Relaxed structures from a DFT study of F on O's site next to a vacancy of Si in SiO2 (P3221)

They can include metastable forms, forms that only their symmetry keeps from distorting, and reference structures, such as a clean host or a free molecule. Many lattices were held, and may come from another functional. Learned potentials proposed many of the starting structures, and made any amorphous part.

A supercell with the defect (1 F, 95 O and 47 Si atoms, charge -2, net moment 1 μB), relaxed in HSE06:
143
Lattice="-12.2981 4.2602 0 -2.4596 -12.7805 0 7.3788 4.2602 10.8321" pbc="T T T"
Si -8.547 -6.266 0.019
Si -11.074 -1.974 0.007
Si -6.09 -2.011 0.016
O -11.996 -6.107 0.533
O -12.011 2.415 0.607
O -7.065 2.518 0.622
O -4.638 -10.209 0.678
O -7.105 -6.006 0.679
O -4.653 -1.815 0.711
O -9.634 -1.684 0.678
O -2.25 -6.04 0.778
O -2.172 -10.945 1.055
O -4.67 -6.846 1.126
O -2.172 -2.57 1.059
O -7.162 -2.422 1.149
O -4.618 1.761 1.14
O -9.549 -6.782 1.175
O -12.064 -2.507 1.173
O -9.518 1.819 1.178
Si -11.033 -6.523 1.749
Si -3.584 -10.713 1.791
Si -6.083 -6.54 1.816
Si -3.574 -2.308 1.807
Si -8.603 -2.169 1.818
Si -10.991 2.015 1.784
Si -6.076 2.001 1.78
Si -1.19 -6.498 1.885
O -6.594 0.612 2.408
O -1.617 0.669 2.429
O -11.526 -7.872 2.471
O -6.643 -7.897 2.472
O -4.05 -3.669 2.52
O -9.107 -3.554 2.469
O -11.448 0.647 2.499
O -1.696 -7.821 2.634
O -11.016 -5.323 2.833
O -3.425 -1.154 2.922
O 1.33 -1.088 2.913
O -3.511 -9.623 2.975
O -5.95 -5.411 2.954
O -1.056 -5.324 2.974
O -8.513 -1.046 2.976
O -6.029 3.102 2.951
Si -7.551 -8.558 3.633
Si -10.083 -4.233 3.559
Si -0.113 -4.221 3.642
Si -7.491 0.029 3.62
Si -2.553 0.029 3.582
Si -10.014 4.268 3.609
Si -2.674 -8.474 3.745
Si -5.009 -4.311 3.662
O -5.972 -3.155 4.241
O -11.016 -3.114 4.249
O -3.528 1.122 4.223
O 1.347 1.151 4.248
O -8.531 -7.444 4.263
O -1.049 -3.074 4.268
O -8.306 1.206 4.344
O -3.655 -7.431 4.464
O -9.191 -4.937 4.694
O -6.535 -0.671 4.698
O -1.609 -0.571 4.749
O -4.151 3.566 4.742
O -4.133 -4.923 4.847
O 0.804 -4.86 4.806
O -9.106 3.633 4.773
O -1.717 -9.153 4.858
Si -8.61 -6.281 5.368
Si 1.303 -6.262 5.425
Si -6.034 -2.027 5.392
Si -1.121 -1.947 5.419
Si -3.701 2.188 5.449
Si 1.26 2.23 5.445
Si -8.462 2.333 5.497
Si -3.661 -6.266 5.653
O -2.044 -6.026 5.946
F -7.162 -5.945 5.857
O -9.5 -1.811 5.984
O -4.58 -1.779 6.031
O 0.342 -1.726 6.051
O -2.236 2.427 6.098
O 2.716 2.453 6.096
O -7.107 2.767 6.212
O -7.051 -2.509 6.543
O -4.747 1.562 6.485
O 0.357 -6.735 6.64
O 2.779 -2.499 6.585
O -2.118 -2.419 6.59
O 0.25 1.687 6.575
O -7.1 6.067 6.587
O -4.389 -6.63 7.002
Si -1.151 -6.497 7.191
Si -8.506 -2.264 7.179
Si 1.327 -2.252 7.215
Si -3.596 -2.248 7.219
Si -1.197 1.976 7.232
Si 3.751 2.01 7.251
Si -6.012 2.254 7.354
O -5.03 3.774 7.495
O -6.687 0.698 7.68
O -9.044 -3.637 7.832
O -1.652 -7.872 7.865
O -4.061 -3.632 7.853
O 0.778 -3.624 7.853
O -1.675 0.605 7.926
O 3.257 0.642 7.939
O -5.974 -5.514 8.225
O 3.838 -5.392 8.314
O -1.106 -5.37 8.355
O -3.568 -1.129 8.385
O 1.377 -1.137 8.379
O -1.055 3.103 8.369
O 3.814 3.158 8.381
Si -5.046 -4.392 8.894
Si -7.475 0.032 8.892
Si 2.345 -8.515 9.007
Si -0.16 -4.251 9.009
O -6.439 2.709 8.975
Si -5.392 3.965 9.047
Si -0.13 4.256 9.001
Si -2.643 -0.003 9.059
Si 2.318 -0.029 9.067
O -6.027 5.369 9.549
O -6.008 -3.26 9.604
O 1.443 -7.372 9.691
O 3.832 -3.256 9.732
O -1.074 -3.106 9.676
O -3.564 1.137 9.713
O 1.363 1.073 9.745
O -1.06 5.302 9.768
O -6.485 -0.681 9.974
O -4.085 -4.915 10.108
O 0.863 3.608 10.113
O 5.737 3.601 10.142
O 0.772 -4.884 10.162
O 3.23 -0.699 10.205
O -1.717 -0.631 10.226
O -4.228 3.641 10.158
Si -6.066 -2.064 10.679
Si 6.233 2.188 10.74
Si 1.318 -6.241 10.831
Si 3.763 -2.089 10.828
Si -1.144 6.513 10.809
